Relaxed structures from a DFT study of Sn on Ge's site in GeSi3 (P-4m2)

They can include metastable forms and reference structures, such as a clean host or a free molecule. Learned potentials proposed many of the starting structures, and made any amorphous part.

A periodic cell (Ge11Si36Sn), relaxed in r2SCAN:
48
Lattice="-3.8855 -7.7711 -5.4926 3.8855 -7.7711 5.4926 -7.7711 3.8855 5.4926" pbc="T T T"
Si -5.846 -5.811 -2.72
Si -1.922 -5.802 -2.715
Si -1.943 -11.676 -1.401
Si -5.819 -7.771 -1.407
Si -1.933 -7.767 -1.415
Si -5.816 -3.872 -1.39
Si -1.926 -3.866 -1.391
Ge -0.009 -11.646 0
Ge -7.762 -7.774 -0.001
Ge -3.87 -7.761 -0.01
Ge -7.743 -3.874 0.015
Ge -3.87 -3.883 0.006
Si -3.875 -9.703 1.377
Si -0.016 -9.714 1.376
Si -7.771 -5.832 1.396
Si -3.887 -5.828 1.397
Si -0.016 -5.834 1.377
Si -7.775 -1.931 1.404
Si -3.883 -1.942 1.398
Si 0.004 -13.499 1.49
Si 0.005 -2.046 1.489
Si -5.81 -9.695 2.716
Si -1.946 -9.713 2.743
Si -5.831 -5.83 2.744
Si -1.948 -5.829 2.744
Si 1.919 -5.816 2.713
Si -5.826 -1.938 2.744
Si -9.693 -5.846 2.773
Si -1.959 -1.96 2.774
Si -5.711 -11.655 3.999
Si 1.84 -7.779 3.989
Si -5.839 -7.773 4.083
Si -1.966 -7.772 4.078
Si -5.828 -3.886 4.078
Si -1.961 -3.9 4.099
Si -5.817 0.002 4.083
Ge -3.9 -7.771 5.489
Ge -0.026 -7.783 5.475
Ge -7.769 -3.888 5.485
Ge -3.898 -3.894 5.501
Ge -0.007 -3.885 5.489
Ge -7.759 -0.013 5.495
Si -3.889 -5.836 6.892
Si 0.014 -5.841 6.867
Si -3.888 -1.947 6.889
Si -5.85 -5.85 8.205
Si -1.921 -5.846 8.21
Sn -3.882 -3.887 10.981

A periodic cell (Ge23Si72Sn), relaxed in r2SCAN:
96
Lattice="7.7711 0 -10.9852 3.8855 11.6566 -5.4926 7.7711 3.8855 10.9852" pbc="T T T"
Si 9.702 9.695 -13.708
Si 9.709 7.758 -12.375
Si 9.72 11.656 -12.387
Si 13.589 11.652 -12.394
Ge 7.773 3.921 -10.981
Ge 7.771 7.771 -10.987
Ge 11.662 7.769 -10.983
Ge 11.657 11.655 -10.979
Si 7.77 5.849 -9.576
Si 11.658 5.829 -9.577
Si 7.783 9.709 -9.601
Si 11.66 9.71 -9.579
Si 15.534 13.584 -9.6
Si 7.773 2.05 -9.505
Si 5.85 9.702 -8.262
Si 5.817 1.962 -8.213
Si 9.73 1.962 -8.213
Si 5.831 5.834 -8.233
Si 9.715 5.831 -8.235
Si 9.715 9.722 -8.243
Si 13.605 9.715 -8.239
Si 5.942 11.657 -6.97
Si 5.823 3.9 -6.881
Si 9.732 3.898 -6.876
Si 5.832 7.776 -6.892
Si 9.712 7.779 -6.906
Si 13.599 7.772 -6.898
Si 9.745 11.659 -6.893
Si 13.613 11.658 -6.898
Ge 3.891 0.002 -5.495
Ge 3.886 3.888 -5.494
Ge 7.777 3.887 -5.489
Ge 11.668 3.895 -5.476
Ge 3.886 7.737 -5.492
Ge 7.776 7.767 -5.493
Ge 11.65 7.784 -5.506
Ge 15.548 11.65 -5.488
Ge 7.813 11.654 -5.49
Ge 11.68 11.658 -5.489
Si 7.773 1.943 -4.088
Si 3.897 1.95 -4.106
Si 3.884 5.809 -4.084
Si 7.771 5.827 -4.085
Si 11.652 5.851 -4.099
Si 7.772 9.707 -4.09
Si 11.66 9.714 -4.089
Si 15.543 9.706 -4.086
Si 11.659 13.599 -4.087
Si 15.545 13.595 -4.091
Si 3.886 9.605 -4.014
Si 1.963 1.957 -2.769
Si 13.586 5.849 -2.766
Si 5.83 1.943 -2.747
Si 9.716 1.944 -2.749
Si 1.944 5.825 -2.742
Si 5.829 5.829 -2.742
Si 9.714 5.831 -2.746
Si 5.842 9.692 -2.724
Si 9.715 9.713 -2.747
Si 13.6 9.714 -2.743
Si 13.603 13.6 -2.747
Si 13.49 3.888 -1.48
Si 1.944 3.883 -1.4
Si 5.821 3.885 -1.405
Si 9.688 3.886 -1.403
Si 5.847 7.759 -1.382
Si 9.716 7.771 -1.401
Si 13.6 7.773 -1.397
Si 9.712 11.656 -1.406
Si 13.598 11.658 -1.403
Sn 0.002 0.001 0
Ge 3.884 3.889 0.002
Ge 7.754 3.885 0.004
Ge 11.619 3.886 0.001
Ge 7.784 7.762 0.018
Ge 11.657 7.774 0.003
Ge 7.762 11.646 -0.014
Ge 11.654 11.657 -0.001
Si 3.885 1.945 1.402
Si 7.777 5.821 1.414
Si 11.66 5.83 1.403
Si 7.776 9.714 1.404
Si 11.661 9.717 1.406
Si 11.66 13.6 1.401
Si 5.828 1.944 2.746
Si 9.717 9.717 2.748
Si 9.698 13.585 2.721
Si 5.831 5.826 2.75
Si 9.721 5.826 2.751
Si 5.83 3.885 4.093
Si 9.721 3.884 4.091
Si 9.714 7.772 4.088
Si 9.714 11.659 4.091
Ge 7.776 3.885 5.49
Ge 7.771 7.768 5.491
Si 7.774 5.825 6.894

A periodic cell (Ge11Si36Sn), relaxed in HSE06:
48
Lattice="-3.8855 -7.7711 -5.4926 3.8855 -7.7711 5.4926 -7.7711 3.8855 5.4926" pbc="T T T"
Si -5.846 -5.811 -2.72
Si -1.922 -5.802 -2.715
Si -1.943 -11.676 -1.401
Si -5.819 -7.771 -1.407
Si -1.933 -7.767 -1.415
Si -5.816 -3.872 -1.39
Si -1.926 -3.866 -1.391
Ge -0.009 -11.646 0
Ge -7.762 -7.774 -0.001
Ge -3.87 -7.761 -0.01
Ge -7.743 -3.874 0.015
Ge -3.87 -3.883 0.006
Si -3.875 -9.703 1.377
Si -0.016 -9.714 1.376
Si -7.771 -5.832 1.396
Si -3.887 -5.828 1.397
Si -0.016 -5.834 1.377
Si -7.775 -1.931 1.404
Si -3.883 -1.942 1.398
Si 0.004 -13.499 1.49
Si 0.005 -2.046 1.489
Si -5.81 -9.695 2.716
Si -1.946 -9.713 2.743
Si -5.831 -5.83 2.744
Si -1.948 -5.829 2.744
Si 1.919 -5.816 2.713
Si -5.826 -1.938 2.744
Si -9.693 -5.846 2.773
Si -1.959 -1.96 2.774
Si -5.711 -11.655 3.999
Si 1.84 -7.779 3.989
Si -5.839 -7.773 4.083
Si -1.966 -7.772 4.078
Si -5.828 -3.886 4.078
Si -1.961 -3.9 4.099
Si -5.817 0.002 4.083
Ge -3.9 -7.771 5.489
Ge -0.026 -7.783 5.475
Ge -7.769 -3.888 5.485
Ge -3.898 -3.894 5.501
Ge -0.007 -3.885 5.489
Ge -7.759 -0.013 5.495
Si -3.889 -5.836 6.892
Si 0.014 -5.841 6.867
Si -3.888 -1.947 6.889
Si -5.85 -5.85 8.205
Si -1.921 -5.846 8.21
Sn -3.882 -3.887 10.981

A periodic cell (Ge11Si36Sn), relaxed in DD-RSH-CAM:
48
Lattice="-3.8855 -7.7711 -5.4926 3.8855 -7.7711 5.4926 -7.7711 3.8855 5.4926" pbc="T T T"
Si -5.846 -5.811 -2.72
Si -1.922 -5.802 -2.715
Si -1.943 -11.676 -1.401
Si -5.819 -7.771 -1.407
Si -1.933 -7.767 -1.415
Si -5.816 -3.872 -1.39
Si -1.926 -3.866 -1.391
Ge -0.009 -11.646 0
Ge -7.762 -7.774 -0.001
Ge -3.87 -7.761 -0.01
Ge -7.743 -3.874 0.015
Ge -3.87 -3.883 0.006
Si -3.875 -9.703 1.377
Si -0.016 -9.714 1.376
Si -7.771 -5.832 1.396
Si -3.887 -5.828 1.397
Si -0.016 -5.834 1.377
Si -7.775 -1.931 1.404
Si -3.883 -1.942 1.398
Si 0.004 -13.499 1.49
Si 0.005 -2.046 1.489
Si -5.81 -9.695 2.716
Si -1.946 -9.713 2.743
Si -5.831 -5.83 2.744
Si -1.948 -5.829 2.744
Si 1.919 -5.816 2.713
Si -5.826 -1.938 2.744
Si -9.693 -5.846 2.773
Si -1.959 -1.96 2.774
Si -5.711 -11.655 3.999
Si 1.84 -7.779 3.989
Si -5.839 -7.773 4.083
Si -1.966 -7.772 4.078
Si -5.828 -3.886 4.078
Si -1.961 -3.9 4.099
Si -5.817 0.002 4.083
Ge -3.9 -7.771 5.489
Ge -0.026 -7.783 5.475
Ge -7.769 -3.888 5.485
Ge -3.898 -3.894 5.501
Ge -0.007 -3.885 5.489
Ge -7.759 -0.013 5.495
Si -3.889 -5.836 6.892
Si 0.014 -5.841 6.867
Si -3.888 -1.947 6.889
Si -5.85 -5.85 8.205
Si -1.921 -5.846 8.21
Sn -3.882 -3.887 10.981
